Relaxed surfaces of CaSnI4 (C2/m)

Miller indices refer to the conventional cell with roughly a = 16.8 Å, b = 4.6 Å, c = 8.0 Å, beta = 118.2°. A slab's termination, or an adsorbate's site, needn't be the most stable one. Unless it was free, the lattice is the bulk crystal's, which may come from another functional.

A (100) slab (2 Ca, 8 I and 2 Sn atoms), relaxed in r2SCAN+rVV10:
12
Lattice="4.4171 0 0 0 7.7263 0 0 0 25.4075" pbc="T T F"
I 0 2.604 7.326
I 2.209 6.547 7.361
Ca 0 0.083 9.172
Sn 2.209 3.943 9.169
I 2.209 1.345 10.983
I 0 5.284 11.012
I 0 2.718 14.424
I 2.209 6.505 14.395
Sn 0 0.12 16.238
Ca 2.209 3.98 16.236
I 0 5.242 18.046
I 2.209 1.459 18.081

A (40-1) slab (4 Ca, 16 I and 4 Sn atoms), relaxed in r2SCAN+rVV10 with the first 10 atoms held:
24
Lattice="4.4171 0 0 2.2086 13.4596 0 0 0 30.4211" pbc="T T F"
Sn 4.417 3.446 12.286
I 2.209 5.513 13.171
I 2.209 11.581 13.329
Ca 2.209 0.108 14.23
I 4.417 2.095 15.131
I 4.417 8.164 15.29
Sn 2.209 10.23 16.175
I 4.417 12.296 17.061
I 2.209 4.906 17.219
Ca 4.417 6.892 18.12
I 2.209 7.884 7.403
Sn 4.417 10.124 8.285
I 2.209 12.026 9.205
I 4.417 4.673 9.374
Ca 2.209 6.689 10.213
I 4.417 8.811 10.993
I 2.209 1.365 11.375
I 2.209 8.888 19.046
I 4.417 1.519 19.192
Sn 2.209 3.601 20.132
I 4.417 5.684 21.021
I 4.417 11.55 21.665
Ca 4.417 0.13 21.935
I 2.209 2.133 22.989

A (100) slab (3 Ca, 12 I and 3 Sn atoms), relaxed in r2SCAN+rVV10 with the first 6 atoms held:
18
Lattice="4.4171 0 0 0 7.7263 0 0 0 32.1838" pbc="T T F"
I 0 2.72 14.313
I 2.209 6.507 14.286
Sn 0 0.12 16.092
Ca 2.209 3.983 16.092
I 2.209 1.459 17.898
I 0 5.246 17.871
I 0 2.605 7.23
I 2.209 6.549 7.264
Ca 0 0.084 9.075
Sn 2.209 3.945 9.072
I 2.209 1.346 10.885
I 0 5.286 10.915
I 0 2.68 21.269
I 2.209 6.62 21.298
Ca 0 0.155 23.109
Sn 2.209 4.021 23.112
I 2.209 1.417 24.919
I 0 5.361 24.954
